Relaxed point defects in In2AsSe (P-3m1)

Each is one defect in a periodic cell, named by the atoms that it adds and removes. Nearby atoms may have rearranged, and its site needn't be the most stable one. Unless it was free, the lattice is the bulk crystal's, which may come from another functional.

One interstitial As atom (As15In28Se14, charge +3), loosely relaxed in r2SCAN+rVV10:
57
Lattice="8.3747 7.2527 0 -2.0937 10.8791 0 0 0 15.3213" pbc="T T T"
In 8.107 7.102 0.643
In 2.124 3.607 1.376
In -0.023 7.278 1.398
In 4.191 7.307 1.424
In 6.146 10.795 1.399
In 2.044 11.104 1.397
In 4.376 14.492 1.392
As 2.091 6.04 2.435
As 4.03 9.698 2.489
As -0.061 9.785 2.493
As 6.38 13.202 2.499
As 2.19 13.478 2.489
As -0.029 2.431 2.591
As 6.301 6.064 2.657
As -0.017 0.096 3.417
In 2.131 6.112 5.012
In 4.217 9.761 5.058
In 6.302 13.345 5.07
In 2.156 13.366 5.065
In 0.128 9.684 5.161
In 0.054 2.606 5.26
In 6.246 6.066 5.357
Se 2.198 8.484 6.229
Se 0.089 12.157 6.205
Se 4.231 12.161 6.207
Se 6.355 15.74 6.232
Se 4.124 4.866 6.281
Se 0.06 5.02 6.274
Se 6.289 8.583 6.253
Se 0.02 2.391 9.16
Se 2.1 5.999 9.249
Se 6.27 5.981 9.158
Se 0.041 9.601 9.163
Se 4.122 9.66 9.15
Se 6.275 13.157 9.152
Se 2.17 13.28 9.159
In 6.242 8.449 10.167
In 0.071 12.062 10.189
In 6.305 15.597 10.171
In 0.01 4.787 10.347
In 4.202 4.785 10.352
In 2.113 8.415 10.368
In 4.195 12.032 10.376
As 6.192 8.515 12.754
As 0.115 12.131 12.777
As 6.308 15.581 12.758
As 4.187 4.802 12.934
As -0.011 4.856 12.928
As 2.155 8.446 12.947
As 4.192 12.074 12.957
In -2.074 10.861 13.104
In 2.06 3.611 13.904
In 4.255 7.2 13.939
In 0.055 7.281 13.925
In 2.103 10.848 13.936
In 6.314 10.862 13.924
In 4.207 14.51 13.911

One interstitial As atom (As15In28Se14, charge -1), loosely relaxed in r2SCAN+rVV10:
57
Lattice="8.3747 7.2527 0 -2.0937 10.8791 0 0 0 15.3213" pbc="T T T"
In -0.003 0.048 1.339
In 4.187 7.298 1.325
In 2.101 3.66 1.384
In 0.004 7.329 1.374
In 2.055 10.964 1.355
In 6.295 10.952 1.388
In 4.209 14.61 1.358
As 4.166 9.731 2.302
As 0.009 2.456 2.39
As 2.102 6.097 2.357
As 6.281 6.139 2.397
As 0.004 9.743 2.4
As 2.143 13.387 2.373
As 6.292 13.38 2.413
In 2.127 6.18 4.928
In 4.064 9.831 4.851
In 2.213 13.627 4.931
In 0.057 2.546 4.961
In 6.382 6.42 4.965
In 0.025 9.926 4.966
In 6.286 13.286 4.979
Se 4.103 12.152 6.04
Se 0.091 4.924 6.066
Se 4.287 5.146 6.074
Se 2.068 8.591 6.056
Se 6.18 8.892 6.064
Se 0.177 12.441 6.05
As 6.36 17.189 6.515
Se 5.977 14.9 6.944
Se -0.002 2.32 9.128
Se -0.011 9.56 9.103
Se 2.053 5.919 9.171
Se 6.229 5.984 9.174
Se 4.132 9.562 9.169
Se 2.133 13.194 9.168
Se 6.26 13.014 9.381
In 0.009 11.987 10.236
In 6.262 15.578 10.217
In 4.17 4.744 10.305
In 2.052 8.352 10.308
In 6.267 8.399 10.287
In 0.047 4.658 10.403
In 4.124 11.912 10.432
As -0.014 12.085 12.809
As 6.296 15.713 12.799
As 4.192 4.814 12.873
As 2.083 8.448 12.877
As 6.281 8.465 12.856
As 0.035 4.808 12.951
As 4.158 12.069 12.979
In 2.136 3.582 13.931
In 4.195 7.242 13.865
In -0.014 7.256 13.901
In -2.082 10.87 13.864
In 2.035 10.868 13.91
In 6.296 10.862 13.93
In 4.233 14.535 13.891

One interstitial As atom (As15In28Se14, charge -3), loosely relaxed in r2SCAN+rVV10:
57
Lattice="8.3747 7.2527 0 -2.0937 10.8791 0 0 0 15.3213" pbc="T T T"
As -0.054 12.132 0.18
In 2.083 3.778 1.397
In 4.172 7.242 1.402
In 8.19 7.211 1.355
In -0.034 7.326 1.45
In 2.157 10.782 1.363
In 4.094 14.4 1.447
In 6.346 10.828 1.45
As 6.276 13.277 2.424
As 0.06 2.383 2.512
As 6.197 5.952 2.495
As 2.068 6.126 2.53
As 4.239 9.644 2.507
As -0.056 9.736 2.468
As 2.001 13.225 2.492
In 6.283 13.307 4.999
In -0.003 2.477 5.114
In 6.217 6.033 5.064
In 2.11 6.136 5.112
In 4.254 9.64 5.089
In -0.001 9.66 5.067
In 2.171 13.341 5.095
Se 0.007 4.955 6.222
Se 6.316 8.409 6.249
Se 0.034 12.102 6.231
Se 4.286 12.051 6.218
Se 6.219 15.703 6.167
Se 4.16 4.901 6.293
Se 2.151 8.535 6.268
Se -0.162 2.509 9.039
Se -0.037 9.466 9.016
Se 2.228 13.372 9.036
Se 6.328 6.091 9.144
Se 6.279 13.294 9.087
Se 2.114 5.932 9.172
Se 4.076 9.674 9.15
In -0.005 12.067 10.094
In 2.028 8.382 10.25
In 6.228 8.529 10.249
In -0.046 4.831 10.288
In 4.279 4.817 10.269
In 4.206 12.113 10.254
In 6.284 15.676 10.283
As 2.075 8.414 12.832
As 6.235 8.481 12.833
As 0.032 12.129 12.812
As 4.251 12.094 12.842
As -0.039 4.839 12.875
As 4.281 4.842 12.851
As 6.294 15.68 12.872
In 8.326 7.238 13.834
In 2.131 3.768 13.884
In 4.184 7.25 13.924
In 2.203 10.827 13.864
In 0.014 7.249 13.969
In 6.298 10.845 13.973
In 4.224 14.471 13.968

One interstitial Se atom (As14In28Se15, charge +2), loosely relaxed in r2SCAN+rVV10:
57
Lattice="8.3747 7.2527 0 -2.0937 10.8791 0 0 0 15.3213" pbc="T T T"
Se 0.906 12.614 0.027
In -1.989 10.954 1.277
In 0.026 7.234 1.433
In 4.236 7.263 1.356
In 6.309 10.988 1.402
In 4.177 14.566 1.487
In 2.256 3.444 2.12
In 2.059 11.144 2.113
As 2.163 6.028 2.377
As 6.359 6.14 2.388
As 4.218 9.706 2.355
As -0.057 2.394 2.509
As -0.021 9.664 2.484
As 6.296 13.356 2.487
As 2.38 13.477 3.15
In 2.126 6.088 4.972
In 6.268 6.082 4.957
In 4.196 9.692 4.955
In -0.059 2.456 5.099
In -0.058 9.655 5.068
In 6.284 13.313 5.061
In 2.215 13.392 5.742
Se 0.058 4.903 6.139
Se 2.103 8.5 6.103
Se 6.241 8.473 6.154
Se 6.22 15.741 6.173
Se 4.2 5.098 6.335
Se 4.376 11.972 6.343
Se -0.062 12.077 6.271
Se -0.228 2.515 8.973
Se -0.057 9.383 8.993
Se 2.119 13.288 9.057
Se 2.037 5.992 9.24
Se 6.294 5.996 9.163
Se 4.078 9.591 9.187
Se 6.273 13.249 9.191
In -0.161 11.971 9.577
In 4.195 4.828 10.267
In 6.232 8.435 10.252
In 4.19 12.028 10.253
In -0.047 4.783 10.385
In 2.017 8.409 10.371
In 6.248 15.647 10.361
As -0.307 11.899 12.162
As 6.217 8.39 12.825
As 4.204 12.089 12.845
As 4.179 4.819 12.853
As 6.205 15.605 12.933
As -0.056 4.773 12.984
As 1.998 8.469 12.964
In 2.112 3.338 13.246
In 1.887 11.056 13.255
In 6.243 18.066 13.81
In 4.129 7.25 13.905
In 6.223 10.746 13.941
In -0.058 7.212 13.983
In 4.097 14.436 14.012

One interstitial Se atom (As14In28Se15, charge +4), relaxed in r2SCAN+rVV10:
57
Lattice="8.3747 7.2527 0 -2.0937 10.8791 0 0 0 15.3213" pbc="T T T"
In -0.882 10.19 0.329
In 2.042 3.516 1.357
In 4.157 7.266 1.376
In 6.036 10.789 1.404
In 2.128 11.222 1.353
In 4.405 14.528 1.358
In 0.071 7.275 1.492
As 2.123 5.929 2.467
As 3.918 9.618 2.539
As 6.393 13.204 2.512
As 2.193 13.559 2.506
As -0.135 2.473 2.643
As 6.246 6.057 2.641
As 0.382 9.677 2.797
Se 8.34 7.301 3.012
In 2.086 6.072 5.064
In 4.142 9.722 5.129
In 6.283 13.32 5.094
In 2.122 13.37 5.09
In -0.026 2.549 5.28
In 6.199 6.081 5.282
In 0.046 9.709 5.461
Se 4.191 12.144 6.209
Se 4.112 4.864 6.297
Se 0.013 4.975 6.298
Se 2.167 8.416 6.327
Se 6.239 8.545 6.27
Se 0.031 12.218 6.274
Se 6.247 15.72 6.264
Se -0.011 9.615 9.136
Se 2.137 13.308 9.131
Se -0.072 2.434 9.201
Se 6.204 6.015 9.189
Se 4.09 9.657 9.177
Se 6.245 13.161 9.151
Se 2.03 5.98 9.281
In 0.017 12.097 10.103
In 6.242 15.611 10.127
In 6.193 8.458 10.238
In 2.057 8.418 10.345
In 4.149 12.049 10.347
In -0.057 4.811 10.418
In 4.149 4.789 10.361
As 0.038 12.158 12.689
As 6.269 15.61 12.718
As 6.123 8.524 12.836
As 4.128 4.806 12.944
As 2.081 8.475 12.932
As 4.143 12.128 12.929
As -0.082 4.873 13.011
In 8.316 7.263 13.123
In 2.045 10.905 13.843
In 2.013 3.594 13.888
In 4.153 7.203 13.924
In -0.007 7.318 13.944
In 6.212 10.884 13.941
In 4.18 14.557 13.892

One interstitial Se atom (As14In28Se15, charge -2), loosely relaxed in r2SCAN+rVV10:
57
Lattice="8.3747 7.2527 0 -2.0937 10.8791 0 0 0 15.3213" pbc="T T T"
In 2.128 3.474 1.359
In 0.135 7.416 1.371
In 2.105 10.92 1.437
In 6.146 10.955 1.391
In 4.216 7.372 1.476
In -2.038 10.845 1.456
In 4.118 14.498 1.474
As 2.149 5.937 2.221
As -0.112 2.449 2.279
As 6.396 13.427 2.252
As 6.29 6.059 2.432
As 0.069 9.742 2.587
As 4.156 9.74 2.6
As 2.097 13.269 2.603
In -0.396 2.566 4.823
In 2.195 5.672 4.764
In 6.6 13.66 4.797
In 6.283 6.096 5.014
In 3.94 9.781 5.248
In 0.179 9.901 5.234
In 2.175 13.083 5.247
Se 1.644 1.569 5.948
Se 2.042 7.949 5.854
Se 4.716 12.392 5.888
Se 0.016 4.882 6.002
Se 4.279 4.743 6.115
Se 6.111 8.507 6.137
Se 6.365 15.938 6.146
Se 2.112 10.921 6.883
Se -0.046 2.453 9.207
Se 2.055 6.024 9.222
Se 6.25 6.035 9.233
Se -0.08 9.62 9.173
Se 4.221 9.653 9.177
Se 6.294 13.292 9.202
Se 2.066 13.377 9.19
In -0.023 12.076 10.239
In 2.086 8.478 10.27
In 4.162 12.101 10.272
In -0.018 4.842 10.423
In 4.159 4.861 10.41
In 6.281 8.459 10.388
In 6.245 15.693 10.388
As 2.141 8.511 12.84
As -0.002 12.051 12.815
As 4.143 12.13 12.844
As -0.004 4.865 12.997
As 4.161 4.892 12.976
As 6.318 8.484 12.957
As 6.248 15.694 12.956
In 2.103 3.545 13.908
In 0.071 7.338 13.921
In 2.094 10.9 13.947
In 6.211 10.924 13.932
In 4.202 7.327 13.999
In -2.049 10.865 13.973
In 4.14 14.496 13.998

One interstitial Se atom (As14In28Se15, charge -4), loosely relaxed in r2SCAN+rVV10:
57
Lattice="8.3747 7.2527 0 -2.0937 10.8791 0 0 0 15.3213" pbc="T T T"
In 6.302 10.66 1.33
In 4.252 7.24 1.399
In 8.34 7.302 1.397
In 1.921 10.944 1.42
In 4.277 14.667 1.408
In 1.999 3.588 1.524
In -0.004 7.38 1.507
As 6.306 13.149 2.187
As 4.044 9.699 2.318
As 2.184 13.412 2.333
As 2.102 6.067 2.401
As 6.322 6.127 2.613
As -0.092 9.751 2.628
As -0.026 2.368 2.669
In 6.361 12.895 4.732
In 3.73 9.822 4.864
In 2.393 13.643 4.874
In 2.079 6.097 4.984
In 0.084 2.188 5.321
In 6.439 6.268 5.256
In -0.289 9.788 5.286
Se 6.201 15.177 5.836
Se 5.775 8.813 5.974
Se 4.209 12.134 6.042
Se 0.52 12.377 5.989
Se 0.07 4.751 6.104
Se 4.228 5.07 6.16
Se 1.876 8.479 6.165
Se 8.326 7.295 6.956
Se 6.198 5.412 9.044
Se 0.421 2.711 9.136
Se 3.907 9.85 9.174
Se 2.181 6.132 9.35
Se -0.06 9.572 9.304
Se 2.174 13.218 9.344
In 6.399 8.336 9.358
Se 6.383 13.123 9.366
In 0.036 12.052 10.324
In 6.22 15.588 10.354
In 4.176 4.731 10.47
In 0.175 4.853 10.532
In 2.105 8.539 10.47
In 4.232 12.043 10.524
As 6.287 8.4 12.37
As -0.069 12.103 12.901
As 6.319 15.762 12.915
As 4.16 4.831 13.036
As 2.143 8.464 13.035
As -0.038 4.867 13.09
As 4.212 12.072 13.104
In 6.302 10.573 13.845
In 4.406 7.334 13.891
In 8.208 7.353 13.878
In 0.009 7.325 14.049
In 1.998 10.916 13.972
In 4.256 14.559 13.966
In 2.062 3.595 14.053

In in place of one As atom (As13In29Se14, charge +2), relaxed in r2SCAN+rVV10:
56
Lattice="8.3747 7.2527 0 -2.0937 10.8791 0 0 0 15.3213" pbc="T T T"
In 2.535 3.649 1.026
In 5.933 10.717 1.077
In 8.308 7.531 1.295
In 4.113 6.982 1.436
In -0.041 7.324 1.408
In 4.382 14.443 1.434
In 2.089 10.853 1.451
As 6.39 6.079 2.446
As -0.133 9.817 2.427
As 4.103 9.44 2.491
As 6.451 13.066 2.539
As 2.211 13.308 2.492
As 1.869 5.811 2.553
In -0.021 3.378 2.655
In 6.337 6.184 5.032
In -0.011 9.804 5.011
In 4.237 9.745 5.066
In 2.1 13.425 5.082
In 6.354 13.375 5.137
In 2.077 6.12 5.155
In 0.079 2.681 5.329
Se 2.093 8.587 6.127
Se 4.251 4.974 6.172
Se 6.318 8.559 6.23
Se 4.214 12.173 6.15
Se 6.306 15.826 6.165
Se 0.084 12.168 6.258
Se 0.035 5.126 6.51
Se 6.299 5.982 9.14
Se 4.14 9.626 9.15
Se 2.054 13.287 9.12
Se -0.045 2.381 9.219
Se 2.107 6.007 9.234
Se -0.02 9.578 9.169
Se 6.239 13.282 9.218
In -0.002 12.019 10.226
In 4.125 12.056 10.248
In -0.021 4.823 10.305
In 4.228 4.795 10.293
In 2.087 8.432 10.342
In 6.22 8.389 10.268
In 6.271 15.693 10.364
As 6.177 8.405 12.845
As 0.032 12.023 12.806
As 4.099 12.126 12.816
As 4.255 4.826 12.866
As -0.043 4.886 12.89
As 2.086 8.477 12.917
As 6.271 15.752 12.946
In 2.096 3.597 13.595
In 6.2 10.865 13.653
In 8.353 7.345 13.807
In 0.005 7.297 13.938
In 4.233 14.471 13.945
In 4.111 7.193 13.95
In 2.115 10.877 13.972

In in place of one As atom (As13In29Se14, charge +4), relaxed in r2SCAN+rVV10:
56
Lattice="8.3747 7.2527 0 -2.0937 10.8791 0 0 0 15.3213" pbc="T T T"
In 2.179 4.039 1.108
In 6.06 17.779 1.111
In 6.08 11.06 1.249
In -0.127 7.307 1.321
In 4.09 7.284 1.409
In 2.148 10.907 1.388
In 4.177 14.548 1.374
As 6.163 6.057 2.527
As 1.941 6.191 2.538
As 4.228 9.68 2.495
As -0.064 9.829 2.501
As 6.252 13.346 2.533
As 1.906 13.388 2.455
In 1.276 1.68 2.763
In 2.112 6.106 5.124
In 6.307 6.097 5.114
In -0.004 9.669 5.116
In 4.168 9.765 5.07
In 2.124 13.411 5.067
In 6.253 13.371 5.116
In -0.024 2.51 5.21
Se -0.007 4.917 6.227
Se 4.204 4.918 6.224
Se 2.114 8.529 6.209
Se 6.274 8.531 6.195
Se 0.05 12.131 6.192
Se 4.168 12.169 6.202
Se 6.282 15.774 6.253
Se 4.167 9.617 9.143
Se 6.25 13.23 9.144
Se -0.014 2.348 9.198
Se 2.075 5.985 9.17
Se 6.243 6.003 9.164
Se -0.021 9.614 9.177
Se 2.069 13.249 9.186
In -0.023 4.788 10.256
In 4.171 4.787 10.296
In 2.09 8.409 10.286
In 6.244 8.416 10.28
In -0.001 12.025 10.294
In 4.171 12.024 10.286
In 6.251 15.653 10.252
As -0.022 4.895 12.836
As 6.226 15.646 12.847
As 4.208 4.831 12.889
As 2.109 8.445 12.864
As 6.207 8.433 12.865
As 0.049 12.023 12.882
As 4.181 12.045 12.876
In 2.058 3.597 13.642
In 6.261 18.112 13.637
In 0.006 7.312 13.847
In 6.33 10.848 13.767
In 4.151 7.218 13.943
In 2.139 10.82 13.924
In 4.159 14.429 13.891

In in place of one As atom (As13In29Se14, charge -2), relaxed in r2SCAN+rVV10:
56
Lattice="8.3747 7.2527 0 -2.0937 10.8791 0 0 0 15.3213" pbc="T T T"
In 2.128 3.696 1.418
In 0.063 7.189 1.411
In 4.242 7.397 1.401
In 1.995 10.874 1.404
In 6.273 10.975 1.427
In 4.159 14.491 1.379
In 6.222 18.036 1.405
In 0.019 2.378 2.401
As 6.206 5.994 2.417
As 2.218 6.109 2.412
As -0.033 9.586 2.398
As 4.155 9.796 2.412
As 2.11 13.278 2.402
As 6.28 13.392 2.424
In 2.089 6.111 4.978
In 6.248 6.133 4.984
In 4.196 9.723 4.98
In -0.001 9.764 4.964
In 2.08 13.316 4.972
In 6.321 13.388 4.991
In -0.032 2.503 5.09
Se 4.175 4.865 6.121
Se 2.094 8.542 6.116
Se 4.226 12.164 6.114
Se 6.273 15.823 6.123
Se 0.024 5.042 6.24
Se 6.169 8.477 6.244
Se 0.085 12.101 6.225
Se 6.307 5.994 9.137
Se 6.257 13.188 9.14
Se -0.013 2.355 9.174
Se 2.086 5.994 9.175
Se -0.002 9.606 9.177
Se 4.162 9.6 9.182
Se 2.052 13.248 9.153
In -0.004 4.777 10.325
In 4.214 4.797 10.288
In 2.086 8.402 10.344
In 6.274 8.402 10.328
In -0.01 12.03 10.344
In 4.147 12.036 10.309
In 6.285 15.614 10.276
As 6.296 15.645 12.841
As 0.01 4.779 12.891
As 4.221 4.842 12.854
As 2.085 8.431 12.91
As 6.307 8.457 12.896
As -0.034 12.079 12.915
As 4.162 12.056 12.875
In 0.003 7.19 13.933
In 4.218 7.247 13.925
In 2.07 10.858 13.928
In 4.2 14.474 13.908
In 6.275 18.029 13.943
In 2.165 3.64 13.952
In 6.259 10.88 13.956

In in place of one As atom (As13In29Se14, charge +1, atomic moments summing to 0.5 μB), loosely relaxed in r2SCAN+rVV10:
56
Lattice="8.3747 7.2527 0 -2.0937 10.8791 0 0 0 15.3213" pbc="T T T"
In 2.413 3.615 1.116
In -2.047 10.802 1.209
In 6.091 10.939 1.287
In 4.07 7.173 1.428
In -0.014 7.272 1.406
In 2.105 10.928 1.422
In 4.28 14.633 1.449
In 0.084 2.649 2.522
As 1.947 5.863 2.482
As 6.311 6.231 2.475
As 4.14 9.607 2.461
As -0.01 9.742 2.468
As 6.306 13.309 2.491
As 2.198 13.357 2.489
In 4.214 9.765 5.043
In 2.068 6.115 5.071
In 6.306 6.207 5.06
In -0.006 9.809 5.057
In 2.091 13.406 5.082
In 6.319 13.397 5.082
In 0.025 2.599 5.271
Se 2.098 8.555 6.125
Se 4.211 4.959 6.161
Se 4.21 12.183 6.164
Se 6.286 15.837 6.169
Se 6.236 8.561 6.281
Se 0.092 12.157 6.296
Se 0.007 5.078 6.38
Se 6.293 6.02 9.15
Se 2.078 13.277 9.137
Se -0.04 2.382 9.201
Se 2.087 6.014 9.193
Se -0.015 9.587 9.156
Se 4.141 9.641 9.195
Se 6.235 13.242 9.178
In -0.002 12.024 10.231
In -0.023 4.814 10.305
In 4.207 4.81 10.269
In 2.077 8.42 10.343
In 6.234 8.42 10.318
In 4.137 12.063 10.321
In 6.264 15.657 10.301
As 4.245 4.859 12.833
As 0.026 12.051 12.808
As -0.019 4.857 12.884
As 2.082 8.469 12.913
As 6.218 8.455 12.896
As 4.145 12.121 12.89
As 6.273 15.681 12.873
In 2.131 3.616 13.682
In 8.371 7.256 13.752
In 6.249 10.891 13.835
In 4.145 7.225 13.947
In 0.004 7.265 13.932
In 2.1 10.877 13.943
In 4.194 14.517 13.959

In in place of one As atom (As13In29Se14, charge +3, atomic moments summing to 0.6 μB), relaxed in r2SCAN+rVV10:
56
Lattice="8.3747 7.2527 0 -2.0937 10.8791 0 0 0 15.3213" pbc="T T T"
In 2.194 4.036 1.057
In 6.073 17.712 1.071
In 6.116 11.042 1.26
In 4.075 7.278 1.422
In -0.125 7.374 1.362
In 2.107 10.931 1.414
In 4.127 14.556 1.423
As 6.167 6.09 2.541
As 1.924 6.17 2.523
As 4.214 9.689 2.479
As -0.091 9.876 2.542
As 1.863 13.397 2.468
As 6.249 13.353 2.512
In 1.033 1.799 2.574
In 2.098 6.088 5.111
In 6.314 6.114 5.131
In 4.212 9.743 5.061
In 6.295 13.346 5.096
In 2.093 13.373 5.075
In 0.08 2.439 5.193
In 0.015 9.736 5.155
Se 0.011 4.892 6.229
Se 4.204 4.905 6.199
Se 2.136 8.518 6.18
Se 6.3 8.535 6.22
Se 4.188 12.16 6.168
Se 6.301 15.76 6.225
Se 0.12 12.114 6.344
Se 6.262 6.015 9.13
Se 6.235 13.205 9.127
Se -0.014 2.352 9.212
Se 2.08 5.99 9.165
Se -0.017 9.6 9.183
Se 4.159 9.625 9.166
Se 2.092 13.244 9.202
In 6.247 15.628 10.226
In -0.024 4.8 10.256
In 4.196 4.8 10.267
In 2.089 8.403 10.3
In 6.243 8.413 10.285
In 0.005 12.02 10.294
In 4.176 12.024 10.33
As 4.235 4.847 12.847
As -0.019 4.906 12.835
As 6.216 15.615 12.807
As 2.094 8.445 12.877
As 6.208 8.425 12.869
As 0.035 12.028 12.881
As 4.18 12.047 12.919
In 2.089 3.624 13.613
In 6.257 18.068 13.624
In 6.346 10.84 13.78
In -0.014 7.319 13.879
In 2.12 10.821 13.945
In 4.154 14.445 13.93
In 4.142 7.216 13.951

In in place of one As atom (As13In29Se14, charge -1, atomic moments summing to 0.6 μB), relaxed in r2SCAN+rVV10:
56
Lattice="8.3747 7.2527 0 -2.0937 10.8791 0 0 0 15.3213" pbc="T T T"
In 2.212 3.534 1.325
In -2.024 10.817 1.273
In 0.043 7.207 1.41
In 4.16 7.262 1.414
In 2.045 10.914 1.411
In 6.19 10.884 1.411
In 4.257 14.62 1.41
As 2.114 5.952 2.415
As 6.308 6.156 2.441
As 0.001 9.63 2.432
As 4.101 9.679 2.427
As 2.216 13.327 2.427
As 6.288 13.324 2.421
In -0.014 2.423 2.47
In 2.073 6.101 4.989
In 6.273 6.17 5.021
In 4.188 9.724 5.001
In -0.009 9.778 5.008
In 2.09 13.348 5.003
In 6.315 13.378 4.997
In -0.016 2.52 5.172
Se 4.192 4.905 6.119
Se 2.083 8.525 6.118
Se 4.221 12.161 6.122
Se 6.275 15.812 6.132
Se 0.013 5.033 6.271
Se 6.185 8.512 6.278
Se 0.101 12.124 6.256
Se 6.284 5.99 9.14
Se 2.07 13.255 9.133
Se -0.027 2.359 9.179
Se 2.08 5.988 9.19
Se -0.005 9.589 9.156
Se 4.147 9.613 9.189
Se 6.253 13.194 9.151
In -0.013 4.779 10.332
In 4.203 4.785 10.292
In 2.079 8.401 10.344
In 6.254 8.4 10.314
In 0 12.023 10.278
In 4.146 12.045 10.319
In 6.275 15.623 10.264
As -0.01 12.068 12.845
As 6.283 15.646 12.83
As -0.02 4.798 12.904
As 4.213 4.832 12.856
As 2.084 8.441 12.912
As 6.263 8.46 12.886
As 4.152 12.079 12.887
In 6.275 18.063 13.819
In 2.13 3.615 13.869
In 0 7.219 13.931
In 4.194 7.227 13.932
In 2.071 10.865 13.93
In 6.235 10.876 13.947
In 4.195 14.491 13.931

In in place of one Se atom (As14In29Se13, charge +1), relaxed in r2SCAN+rVV10:
56
Lattice="8.3747 7.2527 0 -2.0937 10.8791 0 0 0 15.3213" pbc="T T T"
In 1.931 3.695 1.391
In -0.015 7.305 1.4
In 4.176 7.286 1.358
In 2.086 10.808 1.359
In 6.288 10.882 1.374
In 4.156 14.54 1.386
In 8.336 7.347 1.475
As 1.99 13.284 2.234
As 2.09 6.097 2.408
As 6.251 6.06 2.415
As 4.199 9.691 2.414
As 6.261 13.325 2.363
As -0.025 9.726 2.462
As -0.046 2.472 2.566
In 2.316 13.339 4.766
In 6.349 13.452 4.923
In 2.153 6.032 4.975
In 6.334 6.147 4.988
In 0.258 9.632 5.042
In 4.286 9.711 4.981
In 0.156 2.57 5.213
Se 4.246 4.772 6.058
Se 4.278 12.182 6.07
Se 6.359 15.847 6.101
Se -0.006 5.091 6.175
Se 2.29 8.399 6.164
Se 6.304 8.513 6.167
In 0.072 12.066 6.717
Se 2.065 5.983 9.114
Se 4.192 9.614 9.12
Se 6.234 13.259 9.148
Se 0.053 2.313 9.183
Se 6.231 5.938 9.152
Se -0.075 9.698 9.201
Se 1.935 13.154 9.151
In 2.089 8.42 10.243
In -0.023 4.806 10.271
In 4.119 4.768 10.284
In 6.266 8.367 10.273
In 4.165 12.01 10.276
In 6.222 15.649 10.348
In -0.052 12.02 10.534
As -0.048 4.812 12.846
As 2.066 8.409 12.821
As 4.146 4.798 12.864
As 6.272 8.443 12.851
As 4.15 12.057 12.859
As 6.267 15.712 12.932
As -0.017 12.062 13.064
In 2.043 3.655 13.93
In -0.001 7.219 13.907
In 4.182 7.232 13.87
In 2.119 10.783 13.903
In 6.258 10.849 13.896
In 4.152 14.471 13.867
In 8.315 7.241 13.991

In in place of one Se atom (As14In29Se13, charge +3), relaxed in r2SCAN+rVV10:
56
Lattice="8.3747 7.2527 0 -2.0937 10.8791 0 0 0 15.3213" pbc="T T T"
In 2.103 3.816 1.388
In 8.242 7.202 1.376
In -0.044 7.272 1.391
In 4.202 7.301 1.36
In 2.201 10.818 1.366
In 6.289 10.916 1.358
In 4.163 14.49 1.394
As 0.07 2.413 2.285
As -0.01 9.753 2.298
As 2.009 13.259 2.326
As 6.27 13.309 2.448
As 6.215 6.011 2.464
As 2.096 6.173 2.457
As 4.264 9.68 2.475
In -0.393 2.727 4.744
In 0.022 9.462 4.813
In 2.398 13.54 4.806
In 2.136 6.067 5.015
In 6.305 6.158 5.019
In 4.123 9.745 5.036
In 6.298 13.386 5.022
Se 0.021 4.896 6.173
Se 4.226 4.878 6.183
Se 2.054 8.518 6.184
Se 6.299 8.568 6.181
Se 4.175 12.192 6.182
Se 6.323 15.819 6.168
In -0.023 11.768 7.223
Se 2.067 6.007 9.119
Se 6.245 5.958 9.112
Se 4.207 9.604 9.111
Se 6.269 13.232 9.132
Se 0.135 2.297 9.21
Se 1.965 13.158 9.246
Se -0.04 9.746 9.347
In 0.005 4.823 10.298
In 4.14 4.808 10.283
In 2.153 8.41 10.302
In 6.292 8.366 10.258
In 4.203 11.994 10.285
In 6.183 15.619 10.321
In -0.002 12.086 10.706
As 6.278 8.462 12.831
As -0.005 4.793 12.873
As 4.206 4.824 12.855
As 2.077 8.418 12.875
As 4.176 12.078 12.856
As 6.282 15.691 12.89
As -0.005 12.077 13.218
In 2.123 3.705 13.944
In -0.004 7.206 13.887
In 4.209 7.243 13.871
In 8.284 7.201 13.928
In 2.173 10.801 13.917
In 6.267 10.861 13.875
In 4.186 14.478 13.89

In in place of one Se atom (As14In29Se13, charge -1), relaxed in r2SCAN+rVV10:
56
Lattice="8.3747 7.2527 0 -2.0937 10.8791 0 0 0 15.3213" pbc="T T T"
In 6.272 10.867 1.348
In 0.025 0.035 1.448
In -0.004 7.307 1.388
In 4.194 7.283 1.373
In 4.097 14.505 1.425
In 2.096 3.605 1.45
In 2.026 10.925 1.507
As 6.262 13.304 2.313
As 2.1 6.06 2.371
As 6.285 6.069 2.398
As 4.17 9.694 2.395
As -0.036 2.46 2.454
As -0.026 9.658 2.539
As 2.075 13.319 2.593
In 2.125 6.1 4.943
In 6.242 13.349 4.87
In 6.304 6.229 4.968
In 4.102 9.733 4.966
In -0.047 2.599 5.072
In -0.097 9.648 5.197
In 2.134 13.447 5.259
Se -0.034 5.094 6.095
Se 2.117 8.437 6.133
Se 6.188 8.62 6.119
Se 4.306 12.106 6.127
Se 6.11 15.652 6.126
Se 4.262 5.087 6.154
In -0.066 12.167 6.264
Se 0.1 2.306 9.105
Se 6.287 5.94 9.152
Se 2.099 5.986 9.165
Se -0.005 9.625 9.203
Se 4.202 9.602 9.158
Se 2.068 13.199 9.178
Se 6.283 13.214 9.188
In 6.32 8.373 10.248
In 0.028 4.758 10.295
In 4.184 4.763 10.309
In 2.119 8.408 10.326
In 4.192 12.005 10.334
In 6.28 15.632 10.343
In 0.025 12.011 10.422
As 6.315 8.428 12.828
As 0.01 4.783 12.874
As 4.187 4.798 12.878
As 2.102 8.446 12.901
As 4.164 12.052 12.908
As 6.284 15.68 12.917
As 0.01 12.057 12.968
In 0.021 7.204 13.911
In 4.226 7.229 13.889
In 6.281 10.831 13.886
In 4.18 14.47 13.943
In 2.109 3.61 13.971
In 2.102 10.842 14.013
In 6.279 18.098 13.965
